Relaxed structures from a DFT study of a Si dangling bond (backed by three Si) near the interface of HfSiO4 on Si(001)

They can include metastable forms and reference structures, such as a clean host or a free molecule. Learned potentials proposed many of the starting structures, and made any amorphous part.

A reaction's end (H5Hf19O88Si123, net moment 1 μB), relaxed in r2SCAN:
235
Lattice="10.8885 0 0 0 10.8885 0 -1.2979 0.0441 32.6726" pbc="T T T"
O 9.245 1.428 0.134
O 1.205 3.935 0.058
O 3.592 6.814 0.065
Si 0.253 5.224 0.447
Si 4.827 5.772 0.428
Si 5.629 10.245 0.439
Si 8.105 2.502 0.625
Si 7.433 8.648 0.615
Si 10.35 0.347 0.683
Si 2.281 2.882 0.74
Si 2.552 7.925 0.718
Si 9.33 4.181 1.725
Si 6.482 1.238 1.757
Si 6.452 6.871 1.786
Si 3.844 9.529 1.846
Si 3.846 4.149 1.894
Si 9.19 9.567 1.873
Si 1.042 1.411 2.038
Si 1.105 6.725 2.053
Si 5.191 2.683 3.143
Si 7.888 5.486 3.081
Si 10.557 8.17 3.215
Si 2.466 10.882 3.222
Si 7.856 0.022 3.271
Si 10.579 2.843 3.283
Si 5.124 8.148 3.273
Si 2.505 5.425 3.377
Si 6.562 4.082 4.491
Si 3.806 1.382 4.569
Si 9.224 1.421 4.595
Si 9.19 6.814 4.559
Si 1.08 9.521 4.562
Si 6.5 9.529 4.613
Si 1.08 4.098 4.678
Si 3.821 6.823 4.69
Si 10.612 0.027 5.911
Si 7.875 2.763 5.948
Si 5.216 5.423 5.935
Si 5.144 0.019 5.953
Si 2.442 2.705 5.975
Si 10.574 5.484 5.954
Si 2.421 8.192 5.98
Si 7.861 8.163 5.958
Si 1.073 1.35 7.331
Si 6.515 1.386 7.296
Si 3.82 4.088 7.293
Si 9.237 4.108 7.328
Si 1.05 6.831 7.315
Si 6.528 6.792 7.341
Si 9.249 9.545 7.274
Si 3.787 9.554 7.336
Si 2.439 5.459 8.632
Si 7.881 10.897 8.634
Si -0.289 2.732 8.678
Si 5.167 2.739 8.663
Si 7.887 5.449 8.715
Si -0.299 8.194 8.664
Si 5.149 8.17 8.683
Si 2.428 10.897 8.712
Si 3.821 1.391 10.029
Si 9.212 1.362 10.021
Si 1.101 4.105 10.014
Si 3.767 6.808 10.035
Si 9.248 6.839 10.046
Si 6.541 9.537 10.024
Si 6.506 4.08 10.061
Si 1.056 9.519 10.052
Si 5.186 0.024 11.374
Si 7.846 2.689 11.416
Si 2.486 2.772 11.379
Si -0.259 5.472 11.368
Si 5.135 5.459 11.397
Si 2.412 8.157 11.421
Si 7.879 8.177 11.421
Si -0.324 10.885 11.374
Si 1.093 1.373 12.627
Si 9.241 4.099 12.667
Si 3.826 9.548 12.702
Si 6.49 1.337 12.843
Si 3.825 4.112 12.82
Si 1.061 6.796 12.816
Si 6.482 6.815 12.762
Si 9.224 9.548 12.799
Si -0.245 2.733 13.941
Si 2.447 0.04 13.986
Si 7.843 5.392 14.047
Si 5.15 8.224 14.131
Si 5.149 2.73 14.226
Si 2.455 5.46 14.193
Si -0.326 8.165 14.16
Si 7.841 10.843 14.22
Si 9.312 1.419 15.323
Si 1.047 4.027 15.414
Si 9.083 6.813 15.432
Si 1.164 9.56 15.373
Si 3.669 1.375 15.498
Si 3.829 6.855 15.547
Si 6.596 4.043 15.575
Si 6.497 9.459 15.673
Si -0.09 0.18 16.607
Si -0.499 5.299 16.584
Si 5.622 5.868 16.64
Si 8.357 2.959 16.807
Si 2.726 8.528 16.816
Si 4.893 10.78 16.816
Si 2.025 2.452 16.881
Si 7.303 7.511 16.879
O 9.361 4.199 17.248
O 0.927 1.27 17.367
O 3.837 9.641 17.52
H 10.103 10.286 17.648
O 0.314 6.183 17.677
H 8.037 9.912 18.027
O 5.358 0.806 18.106
O 8.186 2.069 18.133
H 7.67 10.535 18.194
O 2.047 8.231 18.276
O 2.373 3.002 18.364
O 7.62 7.506 18.493
Hf 0.567 7.186 19.308
O 3.145 0.661 19.611
Si 4.781 1.012 19.601
O -0.34 0.479 19.844
O 9.894 8.588 19.772
Hf 3.177 9.436 19.884
Hf 8.828 1.768 19.99
Hf 1.514 2.122 19.977
O 9.806 5.915 20.016
O 4.148 7.756 20.058
O 5.084 2.467 20.207
O -0.123 3.286 20.156
O 4.336 5.069 20.212
O 1.942 6.274 20.308
O 1.252 9.242 20.337
O 7.469 0.473 20.361
Hf 8.226 7.315 20.365
O 8.317 3.681 20.473
Si -0.248 9.868 20.508
O 5.189 10.555 20.481
Si 9.714 4.422 20.733
Si 3.518 6.391 20.705
Si 4.243 3.646 20.983
O 2.701 3.196 21.079
O 7.58 9.022 21.265
Si 6.599 10.392 21.467
O 7.032 6.254 21.658
O 1.381 0.969 21.884
O 3.156 9.771 22.047
O 9.325 1.688 22.13
O -0.638 9.928 22.072
O 9.966 4.762 22.306
O 3.627 6.591 22.287
O 9.28 7.386 22.354
O 4.901 3.903 22.477
O 5.72 9.262 22.614
Si 2.661 0.31 22.708
O 6.911 0.564 22.707
O 3.836 1.363 22.904
Si 8.011 1.681 23.147
Si 9.65 6.062 23.231
Hf 7.331 8.024 23.196
Hf -0.186 0.414 23.321
Hf 6.539 5.06 23.326
Hf 4.115 8.202 23.322
O 7.314 3.118 23.383
O 5.723 6.98 23.902
O 2.073 8.002 24.018
O 8.236 5.915 24.055
O 1.851 10.917 24.1
Hf 4.578 2.693 24.181
O 0.025 6.212 24.202
O 8.909 1.013 24.371
O 7.836 9.149 24.667
Si 1.338 6.831 24.888
O 5.663 1.317 25.02
O -0.233 10.031 24.955
O 5.612 4.399 25.162
O 2.434 5.671 25.206
O 3.968 9.221 25.166
O 3.014 3.123 25.311
Hf 1.747 9.446 25.725
Hf 8.863 10.327 25.801
Si 2.526 4.392 26.197
O 0.974 7.692 26.21
Si 5.907 1.107 26.581
Si 4.53 9.276 26.69
O 7.444 0.686 26.916
O 1.068 4.274 26.924
O -1.056 1.181 26.954
O 5.656 8.172 27.062
O 5.061 10.738 27.085
Hf 5.71 4.432 27.206
O 1.205 10.635 27.222
O 5.629 2.504 27.306
O 3.585 4.612 27.438
O 8.984 9.176 27.407
O 3.162 9.107 27.525
O 7.627 4.725 27.729
Si 0.208 0.781 27.823
O 1.133 2.02 28.396
O 5.187 6.149 28.637
Si 5.801 7.655 28.619
Hf 8.405 1.101 28.677
Hf 0.601 4.1 28.772
O 9.569 3.213 28.881
Si 8.474 8.894 28.905
Si 8.647 4.606 28.98
O 7.385 7.68 28.996
O 3.542 0.851 29.059
O -0.921 5.617 29.05
O -0.591 0.306 29.187
O 5.252 3.814 29.543
O 7.838 10.27 29.465
Si 2.314 1.701 29.576
O 1.621 5.721 29.631
O 4.908 8.571 29.586
Hf 3.68 5.049 29.693
Hf 3.349 9.782 29.661
O 7.174 2.08 29.784
O -1.085 8.512 29.822
O 2.41 3.314 29.89
O 1.617 8.775 29.923
O 7.725 4.559 30.324
Si 6.55 3.407 30.426
Hf 0.18 7.019 30.392
O 1.58 0.671 30.604
Hf 0.198 10.102 30.739
O 3.979 5.389 31.582
O 3.849 10.263 31.561
O -0.945 6.097 31.715
H 6.56 8.287 31.919
O 6.115 3.197 31.961
O -1.042 10.792 32.042
O 0.404 8.425 32.056
H 1.688 2.221 32.324

A reaction's end (H5Hf19O88Si123, net moment 1 μB), relaxed in r2SCAN:
235
Lattice="10.8885 0 0 0 10.8885 0 -1.2979 0.0441 32.6726" pbc="T T T"
O 1.208 3.945 0.045
O 9.251 1.438 0.125
O 3.6 6.822 0.054
Si 0.255 5.232 0.438
Si 4.833 5.78 0.423
Si 5.635 10.252 0.425
Si 8.109 2.508 0.62
Si 7.439 8.657 0.603
Si 10.356 0.356 0.671
Si 2.284 2.892 0.728
Si 2.559 7.931 0.71
Si 6.484 1.245 1.746
Si 9.332 4.192 1.713
Si 6.457 6.883 1.776
Si 3.849 9.54 1.833
Si 3.848 4.158 1.884
Si 9.195 9.578 1.86
Si 1.045 1.423 2.026
Si 1.109 6.734 2.041
Si 5.194 2.694 3.129
Si 7.892 5.498 3.068
Si 2.471 0.006 3.208
Si 10.563 8.182 3.199
Si 7.859 0.032 3.258
Si 10.582 2.856 3.27
Si 5.129 8.161 3.261
Si 2.509 5.436 3.366
Si 6.564 4.096 4.475
Si 9.195 6.828 4.542
Si 1.082 9.535 4.546
Si 3.808 1.396 4.554
Si 9.225 1.435 4.58
Si 6.503 9.543 4.6
Si 1.081 4.112 4.665
Si 3.824 6.838 4.675
Si 5.147 0.036 5.936
Si 10.613 0.042 5.894
Si 7.876 2.779 5.931
Si 5.217 5.438 5.919
Si 10.576 5.501 5.938
Si 7.867 8.177 5.941
Si 2.445 2.72 5.959
Si 2.423 8.207 5.963
Si 1.074 1.366 7.311
Si 6.515 1.405 7.279
Si 3.82 4.104 7.278
Si 9.237 4.127 7.309
Si 1.051 6.849 7.298
Si 6.533 6.808 7.318
Si 3.788 9.573 7.317
Si 9.249 9.564 7.258
Si 7.88 0.029 8.616
Si 5.166 2.757 8.649
Si 2.439 5.477 8.616
Si -0.296 8.216 8.644
Si 2.43 0.029 8.692
Si -0.288 2.75 8.655
Si 7.885 5.464 8.696
Si 5.158 8.191 8.654
Si 3.817 1.41 10.014
Si 9.212 1.385 9.998
Si 1.099 4.12 9.994
Si 6.504 4.098 10.047
Si 3.78 6.831 10.001
Si 9.243 6.863 10.016
Si 1.061 9.542 10.032
Si 6.534 9.563 10.007
Si -0.322 0.025 11.348
Si -0.269 5.494 11.336
Si 5.176 0.046 11.367
Si 7.844 2.704 11.401
Si 2.484 2.791 11.366
Si 5.133 5.485 11.377
Si 2.437 8.183 11.384
Si 7.878 8.204 11.392
Si 1.089 1.394 12.617
Si 9.231 4.13 12.642
Si 1.084 6.811 12.746
Si 6.48 6.85 12.734
Si 3.82 9.572 12.705
Si 6.483 1.354 12.835
Si 3.822 4.139 12.799
Si 9.227 9.574 12.763
Si -0.254 2.77 13.916
Si 2.431 0.06 13.996
Si 7.844 5.441 14.026
Si -0.288 8.188 14.075
Si 5.154 8.248 14.122
Si 5.158 2.778 14.212
Si 2.436 5.486 14.163
Si 7.845 10.851 14.207
Si 9.288 1.469 15.286
Si 9.149 6.856 15.319
Si 1.022 4.065 15.402
Si 1.118 9.573 15.374
Si 3.657 1.436 15.47
Si 3.803 6.889 15.504
Si 6.602 4.11 15.56
Si 6.503 9.469 15.679
Si -0.156 0.208 16.581
Si -0.531 5.353 16.584
Si 5.446 5.775 16.73
Si 8.343 2.995 16.796
Si 2.696 8.55 16.798
Si 4.866 10.828 16.787
Si 1.99 2.466 16.876
O 9.337 4.243 17.235
O 0.891 1.277 17.331
Si 6.606 7.711 17.408
O 3.736 9.743 17.458
H 9.964 10.358 17.612
O 0.317 6.192 17.677
H 4.853 5.224 17.976
O 5.346 0.814 18.099
O 8.21 2.072 18.106
H 5.511 8.373 18.175
O 2.121 8.172 18.288
O 2.359 2.978 18.365
O 7.698 7.372 18.567
Hf 0.601 7.16 19.321
O 3.162 0.648 19.64
Si 4.795 0.995 19.605
O -0.305 0.446 19.834
O 9.93 8.548 19.79
Hf 3.21 9.412 19.885
Hf 8.848 1.718 19.958
Hf 1.536 2.094 19.997
O 9.87 5.867 20.064
O 5.111 2.443 20.228
O -0.098 3.245 20.184
O 4.134 7.732 20.205
O 7.53 0.366 20.296
O 4.35 5.049 20.286
O 1.943 6.225 20.346
O 1.286 9.221 20.323
Hf 8.297 7.247 20.432
O 8.343 3.633 20.469
Si -0.217 9.839 20.507
O 5.216 10.528 20.465
Si 9.737 4.369 20.767
Si 3.5 6.343 20.796
Si 4.268 3.609 21.022
O 2.725 3.165 21.1
O 7.613 8.967 21.286
Si 6.636 10.345 21.439
O 7.072 6.202 21.7
O 1.392 0.948 21.896
O 9.341 1.645 22.106
O 3.169 9.757 22.055
O -0.604 9.893 22.072
O 9.954 4.708 22.347
O 3.588 6.511 22.382
O 9.309 7.349 22.414
O 4.925 3.859 22.515
O 6.922 0.56 22.646
O 5.74 9.233 22.607
Si 2.672 0.29 22.72
O 3.842 1.345 22.923
Si 8.029 1.656 23.122
Hf 7.338 7.999 23.221
Hf -0.174 0.386 23.32
Si 9.664 6.013 23.279
Hf 4.122 8.177 23.315
O 7.357 3.099 23.381
Hf 6.567 5.022 23.361
O 5.732 6.959 23.91
O 2.072 7.99 24.029
O 8.253 5.878 24.11
O 1.859 10.897 24.11
Hf 4.571 2.67 24.209
O 0.054 6.152 24.231
O 8.913 0.982 24.352
O 7.827 9.142 24.683
Si 1.355 6.811 24.903
O 5.686 1.296 25.016
O -0.227 10.009 24.959
O 5.622 4.368 25.182
O 2.467 5.668 25.23
O 3.985 9.195 25.154
O 3.005 3.105 25.334
Hf 1.754 9.427 25.729
Hf 8.872 10.317 25.802
Si 2.534 4.384 26.213
O 0.979 7.675 26.221
Si 5.92 1.086 26.579
Si 4.544 9.252 26.679
O 7.458 0.679 26.919
O -1.044 1.177 26.946
O 1.071 4.279 26.932
O 5.666 8.147 27.058
O 5.079 10.712 27.077
Hf 5.716 4.408 27.224
O 1.216 10.625 27.224
O 5.627 2.479 27.308
O 8.991 9.166 27.408
O 3.592 4.595 27.455
O 3.173 9.093 27.512
O 7.635 4.707 27.735
Si 0.22 0.777 27.816
O 1.144 2.017 28.39
O 5.196 6.138 28.645
Si 5.81 7.644 28.619
Hf 8.418 1.099 28.678
Hf 0.609 4.094 28.779
O 9.58 3.205 28.889
Si 8.481 8.89 28.906
O 3.551 0.845 29.046
Si 8.657 4.598 28.985
O 7.393 7.675 29
O -0.913 5.611 29.052
O -0.58 0.305 29.181
O 5.262 3.805 29.537
O 7.849 10.267 29.465
Si 2.325 1.695 29.569
O 1.631 5.716 29.636
O 4.915 8.565 29.579
Hf 3.357 9.777 29.647
Hf 3.687 5.043 29.695
O 7.185 2.075 29.786
O -1.077 8.511 29.82
O 2.42 3.306 29.892
O 1.625 8.772 29.915
O 7.734 4.553 30.329
Si 6.558 3.402 30.425
Hf 0.189 7.02 30.387
O 1.592 0.667 30.598
Hf 0.207 10.102 30.733
O 3.858 10.264 31.546
O 3.99 5.388 31.583
O -0.945 6.108 31.708
H 6.565 8.295 31.907
O 6.114 3.198 31.957
O 0.41 8.43 32.049
O -1.034 10.8 32.031
H 1.691 2.23 32.312

A reaction's end (H5Hf19O88Si123, net moment 1 μB), relaxed in HSE06:
235
Lattice="10.8885 0 0 0 10.8885 0 -1.2979 0.0441 32.6726" pbc="T T T"
O 1.193 3.943 0.102
O 3.594 6.822 0.098
O 9.249 1.433 0.165
Si 4.823 5.777 0.447
Si 0.246 5.233 0.475
Si 5.622 10.253 0.465
Si 8.108 2.505 0.64
Si 10.35 0.35 0.709
Si 2.549 7.93 0.737
Si 7.425 8.663 0.651
Si 2.272 2.893 0.77
Si 9.323 4.19 1.744
Si 6.48 1.247 1.773
Si 6.446 6.88 1.807
Si 3.841 4.16 1.917
Si 3.839 9.535 1.868
Si 9.183 9.581 1.903
Si 1.037 1.419 2.064
Si 1.099 6.738 2.073
Si 7.884 5.497 3.098
Si 5.189 2.693 3.158
Si 10.553 8.182 3.235
Si 2.464 10.892 3.242
Si 7.848 0.038 3.291
Si 10.573 2.856 3.3
Si 5.119 8.157 3.29
Si 2.501 5.439 3.394
Si 6.558 4.095 4.503
Si 3.803 1.395 4.582
Si 9.217 1.437 4.61
Si 9.185 6.826 4.573
Si 1.075 9.534 4.578
Si 6.493 9.542 4.626
Si 1.075 4.112 4.691
Si 3.815 6.838 4.705
Si 10.607 0.043 5.919
Si 5.212 5.438 5.943
Si 5.139 0.033 5.963
Si 2.438 2.719 5.984
Si 7.87 2.78 5.96
Si 10.569 5.499 5.964
Si 2.416 8.207 5.992
Si 7.857 8.178 5.968
Si 1.067 1.366 7.336
Si 6.51 1.403 7.302
Si 3.815 4.105 7.297
Si 9.232 4.126 7.335
Si 1.044 6.847 7.323
Si 6.523 6.809 7.346
Si 3.781 9.571 7.344
Si 9.244 9.564 7.28
Si 7.875 0.026 8.637
Si 2.435 5.476 8.634
Si 2.422 0.027 8.713
Si -0.293 2.749 8.68
Si 5.163 2.76 8.664
Si 7.883 5.468 8.717
Si -0.302 8.215 8.665
Si 5.145 8.188 8.685
Si 3.813 1.413 10.023
Si 9.206 1.382 10.02
Si 1.097 4.122 10.011
Si 3.762 6.826 10.034
Si 9.242 6.863 10.04
Si 6.533 9.558 10.025
Si 6.501 4.103 10.06
Si 1.053 9.537 10.053
Si -0.329 0.016 11.367
Si 5.175 0.05 11.365
Si 7.841 2.713 11.41
Si 2.482 2.791 11.374
Si -0.263 5.497 11.354
Si 5.131 5.482 11.396
Si 2.412 8.177 11.418
Si 7.873 8.197 11.415
Si 1.09 1.391 12.618
Si 9.238 4.13 12.65
Si 3.821 9.574 12.698
Si 6.476 1.367 12.829
Si 3.821 4.132 12.812
Si 1.057 6.813 12.803
Si 6.48 6.839 12.759
Si 9.219 9.568 12.787
Si -0.245 2.768 13.913
Si 2.432 0.054 13.983
Si 7.839 5.413 14.037
Si -0.331 8.18 14.141
Si 5.156 8.26 14.122
Si 5.139 2.755 14.223
Si 2.452 5.48 14.18
Si 7.831 10.875 14.19
Si 9.294 1.462 15.274
Si 1.044 4.045 15.4
Si 9.08 6.837 15.414
Si 1.138 9.574 15.37
Si 3.656 1.39 15.487
Si 3.824 6.895 15.514
Si 6.59 4.073 15.564
Si 6.504 9.509 15.661
Si -0.146 0.201 16.565
Si -0.507 5.314 16.559
Si 5.642 5.939 16.582
Si 8.351 2.975 16.791
Si 2.717 8.546 16.804
Si 4.883 10.799 16.808
Si 1.997 2.445 16.863
Si 7.328 7.584 16.867
O 9.354 4.214 17.212
O 0.887 1.272 17.317
O 3.832 9.652 17.5
H 9.975 10.346 17.593
O 0.305 6.185 17.659
O 5.349 0.812 18.1
O 8.216 2.073 18.111
O 2.06 8.221 18.264
O 2.355 2.962 18.351
O 7.644 7.604 18.472
H 6.63 5.178 18.838
H 7.084 4.721 19.224
Hf 0.587 7.16 19.296
O 3.159 0.644 19.62
Si 4.79 0.998 19.6
O -0.312 0.433 19.832
O 9.922 8.547 19.774
Hf 3.196 9.417 19.886
Hf 8.851 1.707 19.959
Hf 1.536 2.103 19.987
O 9.808 5.871 20.004
O 4.155 7.733 20.044
O 5.095 2.448 20.217
O -0.102 3.255 20.153
O 4.343 5.051 20.233
O 7.514 0.383 20.302
O 1.958 6.25 20.297
Hf 8.235 7.281 20.339
O 1.276 9.204 20.337
O 8.352 3.614 20.492
Si -0.222 9.829 20.506
O 5.207 10.54 20.468
Si 9.736 4.382 20.734
Si 3.525 6.378 20.706
Si 4.258 3.627 20.996
O 2.72 3.178 21.085
O 7.594 8.976 21.258
Si 6.627 10.356 21.436
O 7.057 6.23 21.665
O 1.392 0.948 21.885
O 3.177 9.763 22.049
O 9.34 1.642 22.11
O -0.612 9.896 22.065
O 9.992 4.736 22.3
O 3.633 6.604 22.282
O 9.295 7.354 22.332
O 4.916 3.881 22.489
O 5.745 9.242 22.603
Si 2.668 0.293 22.712
O 6.925 0.558 22.651
O 3.827 1.355 22.929
Si 8.026 1.658 23.123
Si 9.671 6.041 23.215
Hf 7.355 7.997 23.182
Hf -0.18 0.386 23.313
Hf 6.568 5.035 23.328
Hf 4.142 8.194 23.333
O 7.346 3.099 23.368
O 5.745 6.96 23.891
O 8.264 5.895 24.047
O 2.099 7.987 24.035
O 1.849 10.892 24.093
Hf 4.571 2.688 24.195
O 0.048 6.202 24.179
O 8.911 0.986 24.351
O 7.868 9.119 24.656
Si 1.347 6.82 24.888
O 5.67 1.316 25.021
O -0.231 10.026 24.958
O 5.63 4.381 25.163
O 2.434 5.661 25.223
O 3.972 9.213 25.18
O 3.015 3.122 25.329
Hf 1.744 9.436 25.727
Hf 8.862 10.309 25.799
Si 2.529 4.387 26.215
O 0.965 7.683 26.2
Si 5.912 1.102 26.579
Si 4.521 9.281 26.706
O 7.442 0.667 26.916
O 1.078 4.265 26.944
O -1.064 1.17 26.965
O 5.642 8.177 27.083
O 5.052 10.745 27.085
Hf 5.715 4.426 27.213
O 1.199 10.642 27.209
O 5.647 2.5 27.306
O 3.595 4.608 27.448
O 8.978 9.171 27.416
O 3.154 9.117 27.536
O 7.629 4.724 27.741
Si 0.204 0.773 27.829
O 1.121 2.011 28.413
O 5.181 6.146 28.648
Si 5.789 7.654 28.634
Hf 8.404 1.094 28.678
Hf 0.596 4.093 28.785
O 9.566 3.209 28.883
Si 8.47 8.891 28.913
Si 8.646 4.597 28.988
O 7.372 7.689 29.007
O 3.524 0.841 29.087
O -0.922 5.603 29.071
O -0.593 0.297 29.191
O 7.844 10.268 29.473
Si 2.297 1.692 29.594
O 5.257 3.815 29.557
O 4.892 8.56 29.602
Hf 3.679 5.039 29.712
O 1.614 5.712 29.65
Hf 3.343 9.778 29.69
O 7.178 2.077 29.786
O -1.093 8.504 29.833
O 2.402 3.306 29.895
O 1.605 8.785 29.94
O 7.727 4.549 30.331
Si 6.555 3.398 30.434
Hf 0.17 7.013 30.411
O 1.563 0.673 30.626
Hf 0.182 10.1 30.756
O 3.963 5.387 31.602
O 3.845 10.262 31.588
O -0.945 6.098 31.741
O 6.127 3.189 31.968
H 6.555 8.306 31.957
O 0.407 8.422 32.068
O -1.044 10.784 32.074
H 1.669 2.238 32.344

A reaction's end (H5Hf19O88Si123, net moment 1 μB), relaxed in HSE06:
235
Lattice="10.8885 0 0 0 10.8885 0 -1.2979 0.0441 32.6726" pbc="T T T"
O 1.197 3.946 0.101
O 3.597 6.825 0.1
O 9.251 1.435 0.166
Si 4.825 5.779 0.449
Si 0.247 5.234 0.476
Si 5.623 10.254 0.463
Si 8.109 2.506 0.641
Si 7.427 8.665 0.65
Si 10.351 0.352 0.709
Si 2.55 7.932 0.736
Si 2.276 2.895 0.77
Si 9.326 4.191 1.744
Si 6.482 1.248 1.774
Si 6.45 6.881 1.807
Si 3.845 4.161 1.918
Si 3.842 9.536 1.868
Si 9.186 9.582 1.903
Si 1.041 1.421 2.063
Si 1.102 6.739 2.074
Si 7.888 5.499 3.097
Si 2.469 0.005 3.241
Si 5.193 2.695 3.158
Si 10.557 8.184 3.235
Si 7.853 0.039 3.291
Si 10.578 2.857 3.299
Si 5.124 8.159 3.29
Si 2.506 5.44 3.395
Si 6.564 4.097 4.503
Si 3.808 1.396 4.582
Si 9.223 1.437 4.61
Si 9.19 6.827 4.573
Si 1.081 9.535 4.577
Si 6.498 9.543 4.626
Si 1.08 4.113 4.691
Si 3.822 6.839 4.706
Si 10.613 0.044 5.919
Si 5.219 5.439 5.944
Si 5.146 0.035 5.963
Si 2.444 2.72 5.984
Si 7.877 2.782 5.959
Si 10.576 5.5 5.963
Si 2.423 8.208 5.991
Si 7.863 8.18 5.967
Si 1.075 1.367 7.336
Si 6.518 1.404 7.301
Si 3.822 4.105 7.298
Si 9.24 4.127 7.335
Si 1.053 6.848 7.321
Si 6.53 6.811 7.346
Si 3.789 9.572 7.344
Si 9.251 9.564 7.279
Si 7.884 0.028 8.635
Si 2.443 5.477 8.634
Si 2.431 0.029 8.714
Si -0.285 2.751 8.68
Si 5.171 2.76 8.664
Si 7.892 5.47 8.717
Si -0.293 8.216 8.663
Si 5.153 8.189 8.685
Si 3.823 1.413 10.025
Si 9.215 1.382 10.018
Si 1.107 4.122 10.012
Si 3.771 6.827 10.033
Si 9.255 6.863 10.039
Si 6.543 9.56 10.024
Si 6.51 4.104 10.059
Si 1.062 9.538 10.052
Si -0.318 0.019 11.366
Si 5.185 0.05 11.368
Si 7.849 2.713 11.407
Si 2.494 2.793 11.376
Si -0.25 5.499 11.356
Si 5.14 5.483 11.395
Si 2.42 8.177 11.417
Si 7.887 8.202 11.41
Si 1.103 1.391 12.618
Si 9.248 4.129 12.645
Si 6.494 6.843 12.749
Si 3.831 9.571 12.698
Si 6.486 1.37 12.83
Si 3.832 4.134 12.815
Si 1.072 6.813 12.808
Si 9.231 9.57 12.786
Si -0.231 2.771 13.911
Si 2.446 0.054 13.986
Si 7.855 5.414 14.024
Si -0.318 8.183 14.14
Si 5.168 8.261 14.116
Si 5.155 2.761 14.227
Si 2.472 5.487 14.189
Si 7.844 10.878 14.187
Si 9.311 1.461 15.27
Si 1.055 4.05 15.4
Si 9.089 6.839 15.406
Si 1.156 9.57 15.373
Si 3.668 1.395 15.488
Si 3.864 6.89 15.526
Si 6.61 4.09 15.56
Si 6.514 9.513 15.655
Si -0.131 0.198 16.564
Si -0.5 5.318 16.558
Si 5.642 5.906 16.685
Si 8.363 2.977 16.779
Si 2.74 8.54 16.804
Si 4.893 10.803 16.81
Si 2.005 2.448 16.864
Si 7.335 7.584 16.859
O 9.363 4.216 17.215
O 0.898 1.272 17.32
O 3.845 9.654 17.503
H 9.986 10.342 17.588
O 0.308 6.195 17.655
O 5.35 0.821 18.103
O 8.215 2.068 18.095
H 5.253 5.553 18.073
O 2.079 8.215 18.264
O 2.356 2.97 18.352
O 7.655 7.628 18.462
Hf 0.592 7.167 19.296
H 7.262 5.296 19.466
O 3.155 0.647 19.619
Si 4.786 1.002 19.601
O -0.327 0.437 19.825
O 9.919 8.545 19.771
Hf 8.838 1.713 19.948
Hf 3.198 9.418 19.886
Hf 1.53 2.104 19.983
O 9.832 5.88 20.008
O 4.157 7.736 20.064
O 5.089 2.449 20.226
O -0.114 3.25 20.152
O 7.504 0.387 20.296
O 4.349 5.051 20.255
O 1.961 6.254 20.301
Hf 8.23 7.267 20.332
O 1.271 9.215 20.323
O 8.335 3.64 20.447
Si -0.232 9.831 20.498
O 5.2 10.539 20.464
Si 9.729 4.386 20.722
Si 3.525 6.379 20.721
Si 4.251 3.624 21.01
O 2.711 3.18 21.085
O 7.582 8.972 21.25
Si 6.621 10.354 21.43
O 7.039 6.234 21.687
O 1.384 0.95 21.88
O 3.168 9.766 22.047
O 9.324 1.653 22.099
O -0.62 9.899 22.057
O 9.965 4.728 22.295
O 3.625 6.6 22.297
O 9.283 7.349 22.33
O 4.904 3.879 22.503
O 6.917 0.557 22.645
O 5.736 9.244 22.602
Si 2.658 0.295 22.709
O 3.815 1.358 22.931
Si 8.015 1.661 23.117
Si 9.659 6.035 23.213
Hf 7.345 7.999 23.177
Hf -0.19 0.389 23.306
Hf 6.557 5.038 23.345
Hf 4.136 8.197 23.337
O 7.333 3.1 23.366
O 5.737 6.968 23.904
O 2.09 7.989 24.034
O 8.258 5.891 24.056
O 1.836 10.894 24.088
Hf 4.559 2.685 24.204
O 0.045 6.195 24.167
O 8.903 0.988 24.343
O 7.863 9.121 24.652
Si 1.336 6.82 24.884
O 5.66 1.311 25.024
O -0.241 10.03 24.952
O 5.62 4.38 25.172
O 2.426 5.664 25.227
O 3.96 9.218 25.181
O 3.004 3.123 25.335
Hf 1.732 9.437 25.722
Hf 8.853 10.312 25.794
Si 2.52 4.391 26.219
O 0.948 7.685 26.193
Si 5.904 1.099 26.582
Si 4.51 9.279 26.708
O 7.436 0.669 26.916
O 1.069 4.27 26.948
O -1.07 1.174 26.963
O 5.63 8.173 27.081
O 5.047 10.741 27.09
Hf 5.707 4.423 27.221
O 1.193 10.647 27.202
O 5.635 2.496 27.308
O 8.973 9.175 27.413
O 3.586 4.61 27.452
O 3.144 9.116 27.538
O 7.622 4.721 27.744
Si 0.198 0.776 27.825
O 1.117 2.013 28.413
Si 5.783 7.654 28.633
Hf 8.4 1.095 28.677
O 5.176 6.145 28.652
Hf 0.591 4.093 28.789
O 9.561 3.208 28.886
Si 8.465 8.893 28.91
Si 8.641 4.596 28.991
O 7.367 7.691 29.003
O 3.519 0.842 29.085
O -0.928 5.603 29.074
O -0.596 0.297 29.188
O 7.84 10.269 29.472
Si 2.292 1.693 29.594
O 5.252 3.814 29.558
O 4.888 8.562 29.601
Hf 3.673 5.04 29.715
O 1.609 5.712 29.654
Hf 3.338 9.779 29.69
O 7.173 2.077 29.785
O -1.098 8.504 29.831
O 2.397 3.306 29.897
O 1.601 8.786 29.939
O 7.722 4.548 30.333
Si 6.55 3.397 30.436
Hf 0.165 7.013 30.412
O 1.558 0.673 30.625
Hf 0.178 10.1 30.753
O 3.963 5.387 31.604
O 3.844 10.264 31.587
O -0.949 6.099 31.743
O 6.124 3.188 31.97
H 6.559 8.308 31.956
O 0.406 8.422 32.068
O -1.046 10.785 32.073
H 1.674 2.24 32.344
